Relaxed structures from a DFT study of a single Ru adatom at a B step (with a triangular microfacet), with Sb in every third site of its edge, of Ru(0001)

They can include metastable forms and reference structures, such as a clean host or a free molecule. Learned potentials proposed many of the starting structures, and made any amorphous part.

A clean slab (Ru107Sb, net moment 2.8 μB), relaxed in r2SCAN+rVV10 with the first 54 atoms held:
108
Lattice="8.0898 0 0 0 19.1606 0 0 0 24.7" pbc="T T F"
Ru 1.348 0.453 2
Ru 4.045 0.453 2
Ru 6.741 0.453 2
Ru 1.348 11.552 2.346
Ru 4.045 11.552 2.346
Ru 6.741 11.552 2.346
Ru 0 2.73 2.518
Ru 2.696 2.73 2.518
Ru 5.393 2.73 2.518
Ru 0 13.829 2.864
Ru 2.696 13.829 2.864
Ru 5.393 13.829 2.864
Ru 1.348 5.007 3.037
Ru 4.045 5.007 3.037
Ru 6.741 5.007 3.037
Ru 1.348 16.106 3.382
Ru 4.045 16.106 3.382
Ru 6.741 16.106 3.382
Ru 0 7.284 3.555
Ru 2.696 7.284 3.555
Ru 5.393 7.284 3.555
Ru 0 18.383 3.901
Ru 2.696 18.383 3.901
Ru 5.393 18.383 3.901
Ru 1.348 9.561 4.074
Ru 4.045 9.561 4.074
Ru 6.741 9.561 4.074
Ru 1.348 1.499 4.419
Ru 4.045 1.499 4.419
Ru 6.741 1.499 4.419
Ru 0 11.838 4.592
Ru 2.696 11.838 4.592
Ru 5.393 11.838 4.592
Ru 0 3.776 4.937
Ru 2.696 3.776 4.937
Ru 5.393 3.776 4.937
Ru 1.348 14.116 5.11
Ru 4.045 14.116 5.11
Ru 6.741 14.116 5.11
Ru 1.348 6.053 5.456
Ru 4.045 6.053 5.456
Ru 6.741 6.053 5.456
Ru 0 16.393 5.629
Ru 2.696 16.393 5.629
Ru 5.393 16.393 5.629
Ru 0 8.33 5.974
Ru 2.696 8.33 5.974
Ru 5.393 8.33 5.974
Ru 1.348 18.67 6.147
Ru 4.045 18.67 6.147
Ru 6.741 18.67 6.147
Ru 1.348 10.608 6.493
Ru 4.045 10.608 6.493
Ru 6.741 10.608 6.493
Ru -0.001 1.806 6.668
Ru 2.696 1.806 6.666
Ru 5.393 1.806 6.668
Ru 2.696 12.897 7.022
Ru 5.4 12.904 7.006
Ru 8.082 12.904 7.006
Ru 1.348 4.067 7.19
Ru 4.044 4.067 7.19
Ru 6.741 4.068 7.188
Ru 1.347 15.184 7.531
Ru 4.045 15.184 7.531
Ru 6.741 15.175 7.539
Ru 2.696 6.341 7.698
Ru 5.395 6.343 7.696
Ru 8.088 6.343 7.696
Ru 2.696 17.443 8.036
Ru 5.397 17.451 8.036
Ru 8.085 17.451 8.036
Ru 1.346 8.623 8.228
Ru 4.047 8.623 8.228
Ru 6.741 8.62 8.216
Ru 1.35 0.562 8.561
Ru 4.042 0.562 8.561
Ru 6.741 0.559 8.558
Ru 0.01 10.893 8.736
Ru 2.696 10.9 8.694
Ru 5.383 10.893 8.736
Ru 0.003 2.879 9.093
Ru 2.696 2.865 9.084
Ru 5.39 2.879 9.093
Ru 1.347 13.223 9.25
Ru 4.045 13.223 9.25
Ru 6.741 13.207 9.315
Ru 1.339 5.123 9.531
Ru 4.053 5.123 9.531
Ru 6.741 5.104 9.532
Ru 2.696 15.465 9.694
Ru 5.396 15.466 9.708
Ru 8.086 15.466 9.708
Ru 0.005 7.403 10.045
Ru 2.696 7.396 10.044
Ru 5.387 7.403 10.045
Ru 1.346 17.775 10.21
Ru 4.046 17.775 10.21
Ru 6.741 17.773 10.211
Ru 1.303 9.589 10.556
Ru 4.089 9.589 10.556
Ru 6.741 9.703 10.562
Ru 0 0.775 10.682
Ru 2.696 0.769 10.687
Ru 5.393 0.775 10.682
Ru 5.466 11.865 11.062
Ru 8.016 11.865 11.062
Sb 2.696 11.899 11.35

A clean slab (Ru107Sb), relaxed in PBEsol with the first 54 atoms held:
108
Lattice="8.0733 0 0 0 19.1215 0 0 0 24.6496" pbc="T T F"
Ru 1.345 0.452 1.996
Ru 4.036 0.452 1.996
Ru 6.727 0.452 1.996
Ru 1.345 11.528 2.341
Ru 4.036 11.528 2.341
Ru 6.727 11.528 2.341
Ru 0 2.725 2.513
Ru 2.691 2.725 2.513
Ru 5.382 2.725 2.513
Ru 0 13.8 2.858
Ru 2.691 13.8 2.858
Ru 5.382 13.8 2.858
Ru 1.345 4.997 3.03
Ru 4.036 4.997 3.03
Ru 6.727 4.997 3.03
Ru 1.345 16.073 3.375
Ru 4.036 16.073 3.375
Ru 6.727 16.073 3.375
Ru 0 7.269 3.548
Ru 2.691 7.269 3.548
Ru 5.382 7.269 3.548
Ru 0 18.345 3.893
Ru 2.691 18.345 3.893
Ru 5.382 18.345 3.893
Ru 1.345 9.542 4.065
Ru 4.036 9.542 4.065
Ru 6.727 9.542 4.065
Ru 1.345 1.496 4.41
Ru 4.036 1.496 4.41
Ru 6.727 1.496 4.41
Ru 0 11.814 4.582
Ru 2.691 11.814 4.582
Ru 5.382 11.814 4.582
Ru 0 3.769 4.927
Ru 2.691 3.769 4.927
Ru 5.382 3.769 4.927
Ru 1.345 14.087 5.1
Ru 4.036 14.087 5.1
Ru 6.727 14.087 5.1
Ru 1.345 6.041 5.445
Ru 4.036 6.041 5.445
Ru 6.727 6.041 5.445
Ru 0 16.359 5.617
Ru 2.691 16.359 5.617
Ru 5.382 16.359 5.617
Ru 0 8.313 5.962
Ru 2.691 8.313 5.962
Ru 5.382 8.313 5.962
Ru 1.345 18.632 6.134
Ru 4.036 18.632 6.134
Ru 6.727 18.632 6.134
Ru 1.345 10.586 6.479
Ru 4.036 10.586 6.479
Ru 6.727 10.586 6.479
Ru 2.691 1.801 6.654
Ru 5.382 1.8 6.655
Ru 8.072 1.8 6.655
Ru 2.691 12.868 7.009
Ru 5.388 12.875 6.992
Ru 8.066 12.875 6.992
Ru 1.345 4.058 7.177
Ru 4.036 4.058 7.177
Ru 6.727 4.059 7.176
Ru 6.727 15.143 7.526
Ru 1.344 15.15 7.517
Ru 4.037 15.15 7.517
Ru 2.691 6.327 7.683
Ru 5.383 6.328 7.681
Ru 8.071 6.328 7.681
Ru 2.691 17.405 8.019
Ru 5.386 17.413 8.02
Ru 8.069 17.413 8.02
Ru 1.344 8.605 8.213
Ru 4.037 8.605 8.213
Ru 6.727 8.6 8.201
Ru 1.347 0.561 8.543
Ru 4.034 0.561 8.543
Ru 6.727 0.558 8.54
Ru 0.009 10.869 8.72
Ru 2.691 10.875 8.68
Ru 5.372 10.869 8.72
Ru 0.002 2.869 9.079
Ru 2.691 2.857 9.071
Ru 5.379 2.869 9.079
Ru 1.344 13.194 9.234
Ru 4.038 13.194 9.234
Ru 6.727 13.178 9.295
Ru 1.337 5.114 9.514
Ru 4.044 5.114 9.514
Ru 6.727 5.098 9.516
Ru 2.691 15.433 9.678
Ru 5.385 15.435 9.692
Ru 8.07 15.435 9.692
Ru 0.004 7.384 10.027
Ru 2.691 7.375 10.027
Ru 5.378 7.384 10.027
Ru 1.344 17.733 10.189
Ru 4.037 17.733 10.189
Ru 6.727 17.731 10.19
Ru 1.301 9.567 10.539
Ru 4.08 9.567 10.539
Ru 6.727 9.672 10.542
Ru 0 0.767 10.659
Ru 2.691 0.761 10.663
Ru 5.382 0.767 10.659
Ru 5.455 11.833 11.041
Ru 8 11.833 11.041
Sb 2.691 11.87 11.323

A clean slab (Ru107Sb), relaxed in RPBE with the first 54 atoms held:
108
Lattice="8.2032 0 0 0 19.4292 0 0 0 25.0463" pbc="T T F"
Ru 1.367 0.46 2.028
Ru 4.101 0.46 2.028
Ru 6.836 0.46 2.028
Ru 1.367 11.714 2.379
Ru 4.101 11.714 2.379
Ru 6.836 11.714 2.379
Ru 0 2.769 2.554
Ru 2.734 2.769 2.554
Ru 5.468 2.769 2.554
Ru 0 14.023 2.904
Ru 2.734 14.023 2.904
Ru 5.468 14.023 2.904
Ru 1.367 5.077 3.079
Ru 4.101 5.077 3.079
Ru 6.836 5.077 3.079
Ru 1.367 16.331 3.43
Ru 4.101 16.331 3.43
Ru 6.836 16.331 3.43
Ru 0 7.386 3.605
Ru 2.734 7.386 3.605
Ru 5.468 7.386 3.605
Ru 0 18.64 3.955
Ru 2.734 18.64 3.955
Ru 5.468 18.64 3.955
Ru 1.367 9.695 4.131
Ru 4.101 9.695 4.131
Ru 6.836 9.695 4.131
Ru 1.367 1.52 4.481
Ru 4.101 1.52 4.481
Ru 6.836 1.52 4.481
Ru 0 12.005 4.656
Ru 2.734 12.005 4.656
Ru 5.468 12.005 4.656
Ru 0 3.829 5.007
Ru 2.734 3.829 5.007
Ru 5.468 3.829 5.007
Ru 1.367 14.313 5.182
Ru 4.101 14.313 5.182
Ru 6.836 14.313 5.182
Ru 1.367 6.138 5.532
Ru 4.101 6.138 5.532
Ru 6.836 6.138 5.532
Ru 0 16.622 5.707
Ru 2.734 16.622 5.707
Ru 5.468 16.622 5.707
Ru 0 8.447 6.058
Ru 2.734 8.447 6.058
Ru 5.468 8.447 6.058
Ru 1.367 18.931 6.233
Ru 4.101 18.931 6.233
Ru 6.836 18.931 6.233
Ru 1.367 10.756 6.584
Ru 4.101 10.756 6.584
Ru 6.836 10.756 6.584
Ru 2.734 1.83 6.758
Ru 5.469 1.829 6.76
Ru 8.202 1.829 6.76
Ru 2.734 13.076 7.12
Ru 5.476 13.084 7.101
Ru 8.196 13.084 7.101
Ru 1.367 4.124 7.29
Ru 4.101 4.124 7.29
Ru 6.836 4.125 7.289
Ru 1.366 15.395 7.636
Ru 4.102 15.395 7.636
Ru 6.836 15.387 7.645
Ru 2.734 6.43 7.805
Ru 5.47 6.432 7.803
Ru 8.201 6.432 7.803
Ru 2.734 17.687 8.147
Ru 5.472 17.695 8.147
Ru 8.199 17.695 8.147
Ru 1.365 8.744 8.345
Ru 4.103 8.744 8.345
Ru 6.836 8.739 8.332
Ru 1.369 0.571 8.683
Ru 4.099 0.571 8.683
Ru 6.836 0.568 8.68
Ru 2.734 11.052 8.817
Ru 0.01 11.045 8.859
Ru 5.458 11.045 8.859
Ru 0.003 2.917 9.213
Ru 2.734 2.904 9.205
Ru 5.465 2.917 9.213
Ru 1.366 13.406 9.376
Ru 4.102 13.406 9.376
Ru 6.836 13.39 9.443
Ru 1.358 5.196 9.66
Ru 4.11 5.196 9.66
Ru 6.836 5.178 9.662
Ru 2.734 15.68 9.826
Ru 5.471 15.683 9.839
Ru 8.2 15.683 9.839
Ru 0.005 7.506 10.183
Ru 2.734 7.498 10.183
Ru 5.463 7.506 10.183
Ru 1.365 18.021 10.349
Ru 4.103 18.021 10.349
Ru 6.836 18.02 10.35
Ru 1.321 9.721 10.704
Ru 4.147 9.721 10.704
Ru 6.836 9.834 10.708
Ru 0 0.776 10.833
Ru 2.734 0.769 10.837
Ru 5.468 0.776 10.833
Ru 5.546 12.026 11.217
Ru 8.125 12.026 11.217
Sb 2.734 12.064 11.516
